Relaxed point defects in Nb5Mo3 (P4/mmm)

Each is one defect in a periodic cell, named by the atoms that it adds and removes. Nearby atoms may have rearranged, and its site needn't be the most stable one. Unless it was free, the lattice is the bulk crystal's, which may come from another functional.

One Nb vacancy (Mo27Nb44), relaxed in r2SCAN:
71
Lattice="9.6954 0 0 0 9.6954 0 0 0 13.0386" pbc="T T T"
Nb 3.231 3.232 0.012
Nb 6.464 3.231 0.006
Nb 9.692 3.229 0.003
Nb 3.231 6.465 0.006
Nb 6.462 6.462 0.005
Nb 9.692 6.461 0.005
Nb 3.229 9.692 0.003
Nb 6.461 9.693 0.005
Mo 1.608 1.608 1.63
Mo 4.842 1.612 1.644
Mo 8.075 1.615 1.633
Mo 1.611 4.842 1.644
Mo 4.849 4.849 1.64
Mo 8.079 4.842 1.633
Mo 1.614 8.075 1.633
Mo 4.842 8.079 1.633
Mo 8.076 8.076 1.628
Nb 0 0.001 3.187
Nb 3.211 0.017 3.207
Nb 0.017 3.211 3.207
Nb 3.21 3.21 3.179
Nb 6.443 3.231 3.203
Nb 3.231 6.443 3.203
Nb 6.465 6.465 3.177
Nb 9.693 6.453 3.177
Nb 6.453 9.693 3.177
Mo 1.608 1.608 4.928
Nb 8.068 1.603 4.933
Nb 8.087 4.851 4.937
Nb 1.602 8.068 4.933
Nb 4.851 8.088 4.937
Nb 8.076 8.076 4.942
Nb 4.794 1.658 4.988
Nb 1.657 4.794 4.988
Nb 4.828 4.829 4.982
Mo 0.016 0.017 6.496
Mo 3.205 0.025 6.489
Mo 6.447 0.012 6.522
Mo 0.024 3.206 6.489
Mo 6.48 3.233 6.524
Mo 0.012 6.447 6.522
Mo 3.232 6.48 6.524
Mo 6.456 6.456 6.527
Nb 1.659 1.659 8.036
Nb 4.829 1.647 8.069
Nb 8.089 1.606 8.098
Nb 1.647 4.829 8.069
Nb 4.816 4.816 8.066
Nb 8.081 4.858 8.109
Nb 1.606 8.09 8.098
Nb 4.858 8.082 8.109
Nb 8.077 8.078 8.103
Nb 3.232 0.019 9.836
Nb 0.019 3.232 9.836
Nb 6.457 3.233 9.849
Nb 3.232 6.457 9.849
Nb 0.002 0.002 9.855
Nb 3.235 3.235 9.894
Nb 6.464 6.464 9.868
Nb 9.693 6.468 9.868
Nb 6.467 9.693 9.868
Mo 1.613 1.614 11.406
Mo 4.852 1.613 11.414
Mo 8.081 1.617 11.41
Mo 8.08 4.844 11.414
Mo 1.612 4.852 11.414
Mo 4.85 4.851 11.415
Mo 1.616 8.081 11.41
Mo 4.843 8.08 11.414
Mo 8.079 8.079 11.416
Nb 9.691 9.691 13.037

One Mo vacancy (Mo26Nb45), relaxed in r2SCAN:
71
Lattice="9.6954 0 0 0 9.6954 0 0 0 13.0386" pbc="T T T"
Nb 0 0 0
Nb 3.234 0 0
Nb 6.461 0 0
Nb 0 3.234 0
Nb 3.232 3.232 0
Nb 6.463 3.232 0
Nb 0 6.461 0
Nb 3.232 6.463 0
Nb 6.463 6.463 0
Mo 1.62 1.62 1.631
Mo 4.848 1.613 1.628
Mo 8.076 1.62 1.631
Mo 1.613 4.848 1.628
Mo 4.848 4.848 1.624
Mo 8.082 4.848 1.628
Mo 1.62 8.076 1.631
Mo 4.848 8.082 1.628
Mo 8.076 8.076 1.631
Nb 0 0 3.147
Nb 3.219 0 3.195
Nb 6.476 0 3.195
Nb 0 3.219 3.195
Nb 3.233 3.233 3.174
Nb 6.462 3.233 3.174
Nb 0 6.476 3.195
Nb 3.233 6.462 3.174
Nb 6.462 6.462 3.174
Nb 4.848 1.626 4.934
Nb 1.626 4.848 4.934
Nb 4.848 4.848 4.939
Nb 8.07 4.848 4.934
Nb 4.848 8.07 4.934
Nb 1.587 1.587 4.976
Nb 8.108 1.587 4.976
Nb 1.587 8.108 4.976
Nb 8.108 8.108 4.976
Mo 3.236 0 6.519
Mo 6.459 0 6.519
Mo 0 3.236 6.519
Mo 3.223 3.223 6.519
Mo 6.473 3.223 6.519
Mo 0 6.459 6.519
Mo 3.223 6.473 6.519
Mo 6.473 6.473 6.519
Nb 1.587 1.587 8.063
Nb 4.848 1.626 8.104
Nb 8.108 1.587 8.063
Nb 1.626 4.848 8.104
Nb 4.848 4.848 8.1
Nb 8.07 4.848 8.104
Nb 1.587 8.108 8.063
Nb 4.848 8.07 8.104
Nb 8.108 8.108 8.063
Nb 3.219 0 9.843
Nb 6.476 0 9.843
Nb 0 3.219 9.843
Nb 0 6.476 9.843
Nb 0 0 9.891
Nb 3.233 3.233 9.865
Nb 6.462 3.233 9.865
Nb 3.233 6.462 9.865
Nb 6.462 6.462 9.865
Mo 1.62 1.62 11.408
Mo 4.848 1.613 11.41
Mo 8.076 1.62 11.408
Mo 1.613 4.848 11.41
Mo 4.848 4.848 11.414
Mo 8.082 4.848 11.41
Mo 1.62 8.076 11.408
Mo 4.848 8.082 11.41
Mo 8.076 8.076 11.408
